Relaxed surfaces of Mo5Al22 (Fdd2)

Miller indices refer to the conventional cell with roughly a = 9.1 Å, b = 73.1 Å, c = 4.9 Å. A slab's termination, or an adsorbate's site, needn't be the most stable one. Unless it was free, the lattice is the bulk crystal's, which may come from another functional.

A (010) slab (44 Al and 10 Mo atoms), relaxed in RPBE with the first 48 atoms held:
54
Lattice="4.9714 0 0 -2.4857 4.6199 0 0 0 51.0477" pbc="T T F"
Al -0.115 1.343 6.37
Al -1.431 3.655 6.735
Mo 2.415 1.312 7.537
Al 1.006 3.524 7.726
Al -0.003 0.978 8.949
Al 3.25 2.987 9.5
Al 2.486 0.369 10.167
Al 0.847 2.514 10.916
Mo 4.962 0 11.566
Al 3.332 2.106 12.216
Al 0.001 4.251 12.965
Al 0.765 1.633 13.632
Al 2.476 3.659 14.293
Al 3.33 1.185 15.068
Mo -0.013 3.296 15.641
Al 0.852 0.77 16.347
Al 2.513 2.932 17.092
Al 3.268 0.247 17.794
Al -0.021 2.302 18.37
Al -1.574 4.441 19.316
Mo 2.406 1.98 19.671
Al 1.018 4.223 20.643
Al -0.225 1.913 21.074
Mo -1.323 4.29 22.046
Al 2.154 2.131 22.402
Al 1.222 4.612 23.347
Al -0.461 2.557 23.923
Al 1.27 0.622 24.625
Al 2.095 3.08 25.37
Mo 3.716 0.986 26.076
Al -0.399 3.495 26.649
Al 1.233 1.349 27.424
Al 2.007 3.943 28.085
Al 3.729 1.941 28.752
Al -0.396 4.416 29.501
Mo 1.234 2.31 30.151
Al 4.575 0.204 30.801
Al -1.242 2.678 31.55
Al 2.007 0.677 32.217
Al 1.233 3.271 32.878
Al -0.399 1.125 33.653
Mo -1.256 3.634 34.226
Al 2.095 1.54 34.932
Al 1.27 3.998 35.677
Al -0.461 2.063 36.379
Al 1.222 0.008 36.955
Al 2.154 2.489 37.9
Mo 3.649 0.33 38.256
Al -0.22 2.674 39.258
Al 1.091 0.376 39.564
Mo 2.33 2.656 40.662
Al 3.583 0.348 41.062
Al -0.151 2.661 41.939
Al 1.099 0.355 42.2

A (010) slab with Cl added as an adsorbate (44 Al, 1 Cl and 10 Mo atoms), relaxed in RPBE with the first 48 atoms held:
55
Lattice="4.9714 0 0 -2.4857 4.6199 0 0 0 51.0477" pbc="T T F"
Al -0.115 1.343 6.37
Al -1.431 3.655 6.735
Mo 2.415 1.312 7.537
Al 1.006 3.524 7.726
Al -0.003 0.978 8.949
Al 3.25 2.987 9.5
Al 2.486 0.369 10.167
Al 0.847 2.514 10.916
Mo 4.962 0 11.566
Al 3.332 2.106 12.216
Al 0.001 4.251 12.965
Al 0.765 1.633 13.632
Al 2.476 3.659 14.293
Al 3.33 1.185 15.068
Mo -0.013 3.296 15.641
Al 0.852 0.77 16.347
Al 2.513 2.932 17.092
Al 3.268 0.247 17.794
Al -0.021 2.302 18.37
Al -1.574 4.441 19.316
Mo 2.406 1.98 19.671
Al 1.018 4.223 20.643
Al -0.225 1.913 21.074
Mo -1.323 4.29 22.046
Al 2.154 2.131 22.402
Al 1.222 4.612 23.347
Al -0.461 2.557 23.923
Al 1.27 0.622 24.625
Al 2.095 3.08 25.37
Mo 3.716 0.986 26.076
Al -0.399 3.495 26.649
Al 1.233 1.349 27.424
Al 2.007 3.943 28.085
Al 3.729 1.941 28.752
Al -0.396 4.416 29.501
Mo 1.234 2.31 30.151
Al 4.575 0.204 30.801
Al -1.242 2.678 31.55
Al 2.007 0.677 32.217
Al 1.233 3.271 32.878
Al -0.399 1.125 33.653
Mo -1.256 3.634 34.226
Al 2.095 1.54 34.932
Al 1.27 3.998 35.677
Al -0.461 2.063 36.379
Al 1.222 0.008 36.955
Al 2.154 2.489 37.9
Mo 3.649 0.33 38.256
Al -0.224 2.682 39.263
Al 1.075 0.379 39.572
Mo 2.33 2.636 40.638
Al 3.565 0.321 41.031
Al -0.128 2.602 41.98
Al 1.061 0.224 42.247
Cl 0.392 1.366 44.13

A (010) slab with Cl added as an adsorbate (44 Al, 1 Cl and 10 Mo atoms), relaxed in RPBE with the first 49 atoms held:
55
Lattice="4.9714 0 0 -2.4857 4.6199 0 0 0 51.0477" pbc="T T F"
Al 1.095 0.358 6.351
Al -0.149 2.667 6.629
Al 3.58 0.356 7.489
Mo 2.331 2.667 7.891
Al 1.082 0.398 8.984
Al -0.225 2.707 9.32
Mo 3.649 0.33 10.292
Al 2.154 2.489 10.647
Al 1.222 0.008 11.593
Al -0.461 2.063 12.168
Al 1.27 3.998 12.871
Al 2.095 1.54 13.616
Mo -1.256 3.634 14.322
Al -0.399 1.125 14.895
Al 1.233 3.271 15.67
Al 2.007 0.677 16.331
Al -1.242 2.678 16.998
Al 4.575 0.204 17.746
Mo 1.234 2.31 18.397
Al -0.396 4.416 19.047
Al 3.729 1.941 19.796
Al 2.007 3.943 20.462
Al 1.233 1.349 21.124
Al -0.399 3.495 21.898
Mo 3.716 0.986 22.472
Al 2.095 3.08 23.178
Al 1.27 0.622 23.923
Al -0.461 2.557 24.625
Al 1.222 4.612 25.2
Al 2.154 2.131 26.146
Mo -1.323 4.29 26.502
Al -0.225 1.913 27.474
Al 1.018 4.223 27.905
Mo 2.406 1.98 28.877
Al -1.574 4.441 29.232
Al -0.021 2.302 30.178
Al 3.268 0.247 30.753
Al 2.513 2.932 31.456
Al 0.852 0.77 32.201
Mo -0.013 3.296 32.907
Al 3.33 1.185 33.48
Al 2.476 3.659 34.254
Al 0.765 1.633 34.916
Al 0.001 4.251 35.583
Al 3.332 2.106 36.331
Mo 4.962 0 36.982
Al 0.847 2.514 37.632
Al 2.486 0.369 38.38
Al 3.25 2.987 39.047
Al -0.014 0.989 39.702
Al 0.959 3.483 40.79
Mo 2.426 1.302 40.958
Al -1.495 3.692 41.781
Al -0.147 1.392 42.481
Cl -0.085 1.828 44.581
